Relaxed surfaces of Rh7P3As (P4/nmm)

Miller indices refer to the conventional cell with roughly a = 3.9 Å, c = 21.3 Å. A slab's termination, or an adsorbate's site, needn't be the most stable one. Unless it was free, the lattice is the bulk crystal's, which may come from another functional.

A (001) slab (2 As, 6 P and 14 Rh atoms), relaxed in r2SCAN:
22
Lattice="3.8987 0 0 0 3.8987 0 0 0 33.6953" pbc="T T F"
As 2.924 2.924 7.165
Rh 2.924 0.975 8.583
Rh 0.975 2.924 8.583
P 0.975 0.975 9.96
Rh 2.924 0.975 11.35
Rh 0.975 2.924 11.35
P 2.924 2.924 12.719
Rh 2.924 0.975 14.101
Rh 0.975 2.924 14.101
P 0.975 0.975 15.473
Rh 2.924 0.975 16.848
Rh 0.975 2.924 16.848
P 2.924 2.924 18.223
Rh 2.924 0.975 19.594
Rh 0.975 2.924 19.594
P 0.975 0.975 20.976
Rh 2.924 0.975 22.345
Rh 0.975 2.924 22.345
P 2.924 2.924 23.735
Rh 2.924 0.975 25.112
Rh 0.975 2.924 25.112
As 0.975 0.975 26.53

A (101) slab (6 As, 18 P and 42 Rh atoms), relaxed in r2SCAN:
66
Lattice="3.8987 0 0 0 22.2126 0 0 0 26.8347" pbc="T T F"
Rh 0.975 12.694 7.638
P 2.924 13.961 7.809
Rh 0.975 15.361 8.001
Rh 0.975 18.044 8.309
P 2.924 19.397 8.47
Rh 0.975 20.757 8.641
Rh 0.975 1.257 8.971
P 2.924 2.615 9.14
Rh 0.975 3.952 9.301
As 0.975 10.948 9.277
Rh 0.975 6.611 9.545
As 2.924 7.928 9.537
Rh 2.924 12.329 9.537
Rh 2.924 15.073 9.892
P 0.975 16.435 10.024
Rh 2.924 17.798 10.203
Rh 2.924 20.52 10.537
P 0.975 21.884 10.671
Rh 2.924 1.027 10.875
Rh 2.924 3.762 11.211
P 0.975 5.126 11.347
Rh 2.924 6.52 11.472
Rh 0.975 12.039 11.462
P 2.924 13.417 11.63
Rh 0.975 14.803 11.791
Rh 0.975 17.543 12.121
P 2.924 18.914 12.288
Rh 0.975 20.275 12.451
Rh 0.975 0.781 12.785
P 2.924 2.16 12.957
Rh 0.975 3.517 13.121
As 0.975 10.408 13.252
Rh 0.975 6.268 13.417
Rh 2.924 11.839 13.418
As 2.924 7.699 13.582
Rh 2.924 14.59 13.714
P 0.975 15.947 13.877
Rh 2.924 17.326 14.05
Rh 2.924 20.045 14.384
P 0.975 21.406 14.546
Rh 2.924 0.564 14.714
Rh 2.924 3.304 15.044
P 0.975 4.69 15.205
Rh 2.924 6.068 15.373
Rh 0.975 11.587 15.362
P 2.924 12.981 15.488
Rh 0.975 14.345 15.624
Rh 0.975 17.08 15.96
P 2.924 18.436 16.164
Rh 0.975 19.799 16.298
Rh 0.975 0.309 16.632
P 2.924 1.672 16.81
Rh 0.975 3.034 16.943
Rh 0.975 5.778 17.298
As 0.975 10.179 17.298
Rh 2.924 11.496 17.29
Rh 2.924 14.155 17.534
As 2.924 7.159 17.558
P 0.975 15.492 17.694
Rh 2.924 16.85 17.864
Rh 2.924 19.563 18.194
P 0.975 20.922 18.364
Rh 2.924 0.063 18.525
Rh 2.924 2.746 18.833
P 0.975 4.146 19.026
Rh 2.924 5.413 19.197

A (102) slab (6 As, 18 P and 42 Rh atoms), relaxed in r2SCAN with the first 36 atoms held:
66
Lattice="3.8987 0 0 0 23.2163 0 0 0 29.0685" pbc="T T F"
Rh 0.975 1.577 11.79
Rh 0.975 13.129 11.77
Rh 2.924 18.961 11.78
As 0.975 8.536 12.202
P 0.975 20.256 12.242
Rh 0.975 4.179 12.718
Rh 2.924 9.872 12.678
Rh 0.975 15.719 12.694
Rh 2.924 21.548 12.702
As 2.924 5.515 13.194
P 2.924 17.011 13.154
Rh 2.924 0.922 13.626
Rh 2.924 12.474 13.606
Rh 0.975 18.306 13.616
P 0.975 2.229 14.092
P 0.975 13.764 14.066
Rh 0.975 9.217 14.514
Rh 2.924 15.065 14.53
Rh 0.975 20.893 14.539
Rh 2.924 3.524 14.554
P 2.924 10.513 14.976
P 2.924 22.193 15.002
Rh 0.975 11.819 15.442
Rh 0.975 0.267 15.462
Rh 2.924 17.651 15.452
As 0.975 7.227 15.874
P 0.975 18.947 15.914
Rh 0.975 2.87 16.39
Rh 2.924 8.562 16.35
Rh 0.975 14.41 16.366
Rh 2.924 20.238 16.375
P 2.924 15.701 16.826
As 2.924 4.205 16.866
Rh 2.924 11.165 17.278
Rh 0.975 16.997 17.288
Rh 2.924 22.829 17.298
Rh 0.975 12.022 7.231
P 2.924 13.217 7.683
Rh 0.975 14.528 8.195
As 0.975 9.972 8.446
Rh 2.924 11.235 9.003
Rh 0.975 17.067 9.089
P 2.924 18.341 9.526
Rh 2.924 13.812 9.973
Rh 0.975 19.641 10.002
P 0.975 15.11 10.407
Rh 0.975 10.521 10.817
Rh 2.924 16.391 10.875
Rh 0.975 22.207 10.921
P 2.924 11.819 11.3
P 2.924 0.281 11.365
P 0.975 12.46 17.704
P 0.975 0.922 17.768
Rh 2.924 13.751 18.147
Rh 0.975 19.567 18.194
Rh 2.924 2.22 18.251
P 2.924 20.848 18.662
Rh 2.924 16.317 19.066
Rh 0.975 22.145 19.095
P 0.975 17.617 19.542
Rh 2.924 18.891 19.979
Rh 0.975 1.506 20.066
As 2.924 2.769 20.623
Rh 2.924 21.43 20.874
P 0.975 22.74 21.386
Rh 2.924 0.719 21.837

A (103) slab (6 As, 18 P and 42 Rh atoms), relaxed in r2SCAN with the first 25 atoms held:
66
Lattice="3.8987 0 0 0 24.7991 0 0 0 24.6195" pbc="T T F"
As 2.924 7.155 10.439
Rh 2.924 11.54 10.574
Rh 0.975 24.003 10.608
P 0.975 3.772 10.84
Rh 2.924 20.662 11.031
P 2.924 0.421 11.259
Rh 2.924 4.985 11.489
Rh 0.975 17.321 11.455
P 0.975 21.875 11.68
Rh 0.975 1.629 11.905
Rh 2.924 13.976 11.877
P 2.924 18.53 12.102
Rh 0.975 10.621 12.293
Rh 2.924 23.084 12.327
P 0.975 15.184 12.523
Rh 0.975 19.743 12.75
P 2.924 11.834 12.941
Rh 0.975 4.065 13.208
Rh 2.924 16.402 13.174
As 0.975 8.451 13.343
Rh 2.924 0.71 13.624
Rh 0.975 13.057 13.596
As 2.924 5.316 13.877
Rh 2.924 9.701 14.012
Rh 0.975 22.164 14.046
Rh 0.975 0.953 7.25
P 0.975 5.506 7.563
Rh 2.924 22.475 7.661
P 2.924 2.157 7.863
Rh 2.924 6.537 8.025
Rh 0.975 19.154 8.084
P 0.975 23.667 8.254
Rh 0.975 3.403 8.418
Rh 2.924 15.827 8.51
P 2.924 20.353 8.667
Rh 2.924 0.089 8.923
Rh 0.975 12.596 8.905
P 0.975 17.028 9.096
Rh 0.975 21.564 9.331
P 2.924 13.705 9.511
Rh 0.975 5.861 9.809
As 0.975 10.376 9.846
Rh 2.924 18.24 9.752
Rh 2.924 2.551 10.204
Rh 0.975 14.931 10.188
P 0.975 1.985 14.22
Rh 2.924 18.836 14.45
P 2.924 23.341 14.748
Rh 0.975 15.504 14.873
Rh 2.924 3.144 14.978
P 0.975 20.044 15.107
Rh 0.975 24.509 15.242
Rh 2.924 12.244 15.289
P 2.924 16.726 15.531
Rh 2.924 21.228 15.736
Rh 0.975 8.878 15.771
P 0.975 13.431 15.971
Rh 0.975 17.92 16.119
P 2.924 10.189 16.301
Rh 0.975 1.972 16.492
Rh 2.924 14.641 16.566
Rh 2.924 0.22 16.967
Rh 0.975 11.324 16.958
As 0.975 7.167 17.372
As 2.924 2.57 17.583
Rh 2.924 8.448 17.701

A (113) slab (8 As, 24 P and 56 Rh atoms), relaxed in r2SCAN with the first 54 atoms held:
88
Lattice="5.5135 0 0 2.7568 23.3794 0 0 0 29.5245" pbc="T T F"
Rh 4.135 12.387 11.529
Rh 6.892 12.387 11.529
P 2.757 16.729 11.697
Rh 4.135 21.072 11.866
Rh 6.892 21.072 11.866
P 5.514 10.602 12.327
Rh 4.135 14.96 12.501
Rh 6.892 14.96 12.501
P 5.514 19.302 12.67
Rh 1.378 0.265 12.839
Rh 4.135 0.265 12.839
As 2.757 4.664 13.029
Rh 1.378 8.828 13.13
Rh 4.135 8.828 13.13
P 2.757 13.181 13.302
Rh 4.135 17.528 13.473
Rh 6.892 17.528 13.473
P 2.757 21.876 13.644
Rh 1.378 2.85 13.816
Rh 4.135 2.85 13.816
As 5.514 7.014 13.917
Rh 1.378 11.412 14.107
Rh 4.135 11.412 14.107
P 5.514 15.754 14.276
Rh 4.135 20.097 14.444
Rh 6.892 20.097 14.444
P 2.757 1.076 14.619
P 2.757 9.627 14.906
Rh 4.135 13.984 15.08
Rh 6.892 13.984 15.08
P 2.757 18.327 15.249
Rh 4.135 22.67 15.417
Rh 6.892 22.67 15.417
As 5.514 3.688 15.607
Rh 1.378 7.852 15.708
Rh 4.135 7.852 15.708
P 5.514 12.206 15.881
Rh 4.135 16.553 16.052
Rh 6.892 16.553 16.052
P 5.514 20.901 16.222
Rh 1.378 1.874 16.395
Rh 4.135 1.874 16.395
As 2.757 6.038 16.496
Rh 1.378 10.437 16.686
Rh 4.135 10.437 16.686
P 2.757 14.779 16.854
Rh 4.135 19.122 17.023
Rh 6.892 19.122 17.023
P 5.514 0.1 17.197
Rh 4.135 13.009 17.659
Rh 6.892 13.009 17.659
P 5.514 17.352 17.827
Rh 4.135 21.695 17.996
Rh 6.892 21.695 17.996
P 5.514 12.479 7.493
Rh 1.422 10.818 8.027
Rh 4.091 10.818 8.027
As 5.514 9.014 8.687
Rh 4.114 13.386 9.017
Rh 6.913 13.386 9.017
P 5.514 17.596 9.465
P 2.757 11.583 9.766
Rh 4.112 15.91 9.965
Rh 6.916 15.91 9.965
Rh 1.368 9.783 10.548
Rh 4.145 9.783 10.548
P 5.514 14.176 10.71
Rh 4.113 18.523 10.96
Rh 6.914 18.523 10.96
P 5.514 22.749 11.337
As 2.757 7.992 11.35
As 2.757 2.71 18.174
P 2.757 11.333 18.188
Rh 4.158 15.559 18.565
Rh 6.869 15.559 18.565
P 2.757 19.906 18.814
Rh 1.368 0.919 18.976
Rh 4.145 0.919 18.976
Rh 4.159 18.172 19.559
Rh 6.868 18.172 19.559
P 5.514 22.498 19.758
P 2.757 16.485 20.06
Rh 4.156 20.696 20.507
Rh 6.871 20.696 20.507
As 5.514 1.688 20.837
Rh 4.179 23.264 21.498
Rh 6.848 23.264 21.498
P 2.757 21.603 22.032

A (110) slab (8 As, 24 P and 56 Rh atoms), relaxed in r2SCAN with the first 36 atoms held:
88
Lattice="5.5135 0 0 0 21.8678 0 0 0 25.3671" pbc="T T F"
Rh 1.378 0 11.305
Rh 4.135 0 11.305
Rh 1.378 2.746 11.305
Rh 4.135 2.746 11.305
Rh 1.378 5.497 11.305
Rh 4.135 5.497 11.305
Rh 1.378 8.26 11.305
Rh 4.135 8.26 11.305
Rh 1.378 13.608 11.305
Rh 4.135 13.608 11.305
Rh 1.378 16.371 11.305
Rh 4.135 16.371 11.305
Rh 1.378 19.121 11.305
Rh 4.135 19.121 11.305
P 2.757 1.375 12.684
P 0 4.127 12.684
P 2.757 6.884 12.684
As 0 9.678 12.684
As 2.757 12.19 12.684
P 0 14.984 12.684
P 2.757 17.741 12.684
P 0 20.492 12.684
Rh 1.378 0 14.062
Rh 4.135 0 14.062
Rh 1.378 2.746 14.062
Rh 4.135 2.746 14.062
Rh 1.378 5.497 14.062
Rh 4.135 5.497 14.062
Rh 1.378 8.26 14.062
Rh 4.135 8.26 14.062
Rh 1.378 13.608 14.062
Rh 4.135 13.608 14.062
Rh 1.378 16.371 14.062
Rh 4.135 16.371 14.062
Rh 1.378 19.121 14.062
Rh 4.135 19.121 14.062
P 0 4.127 7.531
P 0 20.481 7.523
Rh 1.401 0.011 8.597
Rh 4.113 0.011 8.597
Rh 1.401 2.725 8.596
Rh 4.113 2.725 8.596
Rh 1.405 5.522 8.585
Rh 4.109 5.522 8.585
Rh 1.328 8.174 8.62
Rh 4.185 8.174 8.62
Rh 1.442 13.724 8.59
Rh 4.072 13.724 8.59
Rh 1.406 19.077 8.585
Rh 4.108 19.077 8.585
Rh 1.387 16.383 8.657
Rh 4.127 16.383 8.657
As 2.757 9.626 9.817
As 0 12.293 9.798
P 0 1.37 9.908
P 2.757 4.124 9.907
P 0 6.88 9.939
P 2.757 15.006 9.936
P 0 17.738 9.902
P 2.757 20.482 9.903
P 0 6.871 15.426
P 2.757 15.007 15.42
P 2.757 20.498 15.444
P 0 1.373 15.46
P 2.757 4.122 15.456
As 0 12.063 15.532
P 0 17.745 15.455
As 2.757 9.811 15.553
Rh 1.356 2.768 16.769
Rh 4.158 2.768 16.769
Rh 1.357 5.474 16.769
Rh 4.157 5.474 16.769
Rh 1.366 8.248 16.773
Rh 4.147 8.248 16.773
Rh 1.393 13.626 16.764
Rh 4.121 13.626 16.764
Rh 1.357 19.154 16.771
Rh 4.156 19.154 16.771
Rh 1.357 21.842 16.768
Rh 4.157 21.842 16.768
Rh 1.377 16.385 16.85
Rh 4.136 16.385 16.85
As 0 10.118 17.312
As 2.757 11.759 17.316
P 2.757 1.369 17.836
P 2.757 6.829 17.902
P 2.757 17.846 17.933
P 0 14.946 17.984

A (111) slab (8 As, 24 P and 56 Rh atoms), relaxed in r2SCAN with the first 30 atoms held:
88
Lattice="5.5135 0 0 2.7568 22.0409 0 0 0 25.2805" pbc="T T F"
P 2.757 17.085 10.757
Rh 1.378 7.505 10.938
Rh 4.135 7.505 10.938
P 5.514 19.814 11.101
P 5.514 0.503 11.445
Rh 4.135 12.812 11.607
Rh 6.892 12.812 11.607
P 2.757 3.232 11.789
Rh 4.135 15.553 11.953
Rh 6.892 15.553 11.953
P 5.514 5.968 12.134
Rh 4.135 18.282 12.297
Rh 6.892 18.282 12.297
As 2.757 8.74 12.483
Rh 4.135 21.006 12.64
Rh 6.892 21.006 12.64
As 5.514 11.232 12.797
Rh 1.378 1.69 12.984
Rh 4.135 1.69 12.984
P 2.757 14.004 13.147
Rh 1.378 4.419 13.328
Rh 4.135 4.419 13.328
P 5.514 16.74 13.492
Rh 1.378 7.16 13.673
Rh 4.135 7.16 13.673
P 2.757 19.469 13.836
P 2.757 0.158 14.18
Rh 4.135 12.467 14.342
Rh 6.892 12.467 14.342
P 5.514 2.888 14.524
Rh 0.677 0.16 7.622
Rh 4.315 2.102 7.67
Rh 1.652 2.802 7.696
P 2.776 14.51 7.893
Rh 3.611 4.686 7.959
Rh 0.849 5.302 8.007
As 5.541 11.246 8.11
Rh 4.424 7.234 8.245
P 5.535 17.375 8.241
Rh 1.676 7.757 8.251
P 2.8 20.21 8.471
P 2.641 0.848 8.618
Rh 4.164 13.033 8.929
Rh 6.892 13.046 8.93
P 5.423 3.522 9.066
Rh 4.147 15.838 9.192
Rh 6.919 15.848 9.196
P 2.754 6.255 9.472
As 5.526 9.01 9.452
Rh 4.128 18.609 9.518
Rh 6.913 18.641 9.519
Rh 6.883 21.407 9.795
Rh 4.152 21.329 9.981
As 2.763 11.408 10.113
Rh 1.354 2.013 10.248
Rh 4.098 2.011 10.297
P 5.522 14.329 10.413
Rh 1.36 4.744 10.597
Rh 4.129 4.741 10.617
Rh 4.141 15.231 14.663
Rh 6.911 15.228 14.684
P 2.749 5.643 14.867
Rh 4.172 17.962 14.984
Rh 6.916 17.959 15.032
As 5.508 8.564 15.168
Rh 6.875 20.684 15.299
Rh 4.144 20.606 15.486
Rh 1.357 1.331 15.762
Rh 4.142 1.363 15.763
As 2.744 10.962 15.828
P 5.516 13.717 15.808
Rh 1.352 4.124 16.084
Rh 4.124 4.134 16.088
P 2.847 16.45 16.214
Rh 1.379 6.926 16.35
Rh 4.106 6.939 16.352
P 5.63 19.124 16.663
P 8.227 21.803 16.81
P 2.735 2.598 17.039
Rh 6.594 12.215 17.029
Rh 3.846 12.738 17.035
As 2.729 8.726 17.17
Rh 1.908 14.67 17.273
Rh 4.659 15.286 17.321
P 5.494 5.462 17.388
Rh 6.618 17.17 17.585
Rh 3.955 17.87 17.611
Rh 7.593 19.812 17.659

A (111) slab (8 As, 24 P and 56 Rh atoms), relaxed in r2SCAN with the first 42 atoms held:
88
Lattice="5.5135 0 0 2.7568 22.0409 0 0 0 27.7013" pbc="T T F"
Rh 4.135 12.812 11.45
Rh 6.892 12.812 11.45
P 2.757 3.232 11.632
Rh 4.135 15.553 11.796
Rh 6.892 15.553 11.796
P 5.514 5.968 11.977
Rh 4.135 18.282 12.14
Rh 6.892 18.282 12.14
As 2.757 8.74 12.326
Rh 4.135 21.006 12.483
Rh 6.892 21.006 12.483
As 5.514 11.232 12.64
Rh 1.378 1.69 12.827
Rh 4.135 1.69 12.827
P 2.757 14.004 12.99
Rh 1.378 4.419 13.171
Rh 4.135 4.419 13.171
P 5.514 16.74 13.335
Rh 1.378 7.16 13.516
Rh 4.135 7.16 13.516
P 2.757 19.469 13.679
P 2.757 0.158 14.023
Rh 4.135 12.467 14.185
Rh 6.892 12.467 14.185
P 5.514 2.888 14.367
Rh 4.135 15.208 14.531
Rh 6.892 15.208 14.531
P 2.757 5.623 14.712
Rh 4.135 17.937 14.875
Rh 6.892 17.937 14.875
As 5.514 8.395 15.061
Rh 4.135 20.662 15.218
Rh 6.892 20.662 15.218
As 2.757 10.888 15.375
Rh 1.378 1.346 15.562
Rh 4.135 1.346 15.562
P 5.514 13.659 15.725
Rh 1.378 4.074 15.906
Rh 4.135 4.074 15.906
P 2.757 16.395 16.07
Rh 1.378 6.815 16.251
Rh 4.135 6.815 16.251
As 5.514 11.988 7.255
P 2.757 14.698 7.787
P 2.757 20.018 8.469
Rh 4.131 13.114 8.703
Rh 6.896 13.114 8.703
P 2.757 0.901 8.828
Rh 4.152 15.873 9.121
Rh 6.875 15.873 9.121
Rh 4.155 18.576 9.449
Rh 6.872 18.576 9.449
P 2.757 6.263 9.579
Rh 4.136 21.347 9.715
Rh 6.892 21.347 9.715
As 2.757 11.48 9.895
Rh 1.359 2.055 10.14
Rh 4.155 2.055 10.14
P 5.514 14.32 10.258
Rh 1.363 4.733 10.489
Rh 4.15 4.733 10.489
P 2.757 17.068 10.596
Rh 1.337 7.485 10.824
Rh 4.176 7.485 10.824
P 5.514 19.81 10.929
P 5.514 0.5 11.271
P 5.514 19.112 16.447
Rh 4.174 12.163 16.829
Rh 6.853 12.163 16.829
P 2.757 21.834 16.784
P 2.757 2.53 17.133
Rh 4.104 14.82 17.22
Rh 6.923 14.82 17.22
P 5.514 5.29 17.44
Rh 4.106 17.6 17.574
Rh 6.921 17.6 17.574
Rh 4.131 20.313 17.83
Rh 6.896 20.313 17.83
As 2.757 8.045 17.89
Rh 1.405 0.96 18.25
Rh 4.109 0.96 18.25
P 5.514 16.074 18.432
Rh 1.403 3.745 18.598
Rh 4.11 3.745 18.598
Rh 1.394 6.388 18.956
Rh 4.12 6.388 18.956
P 5.514 2.23 19.462
As 5.514 7.248 20.539
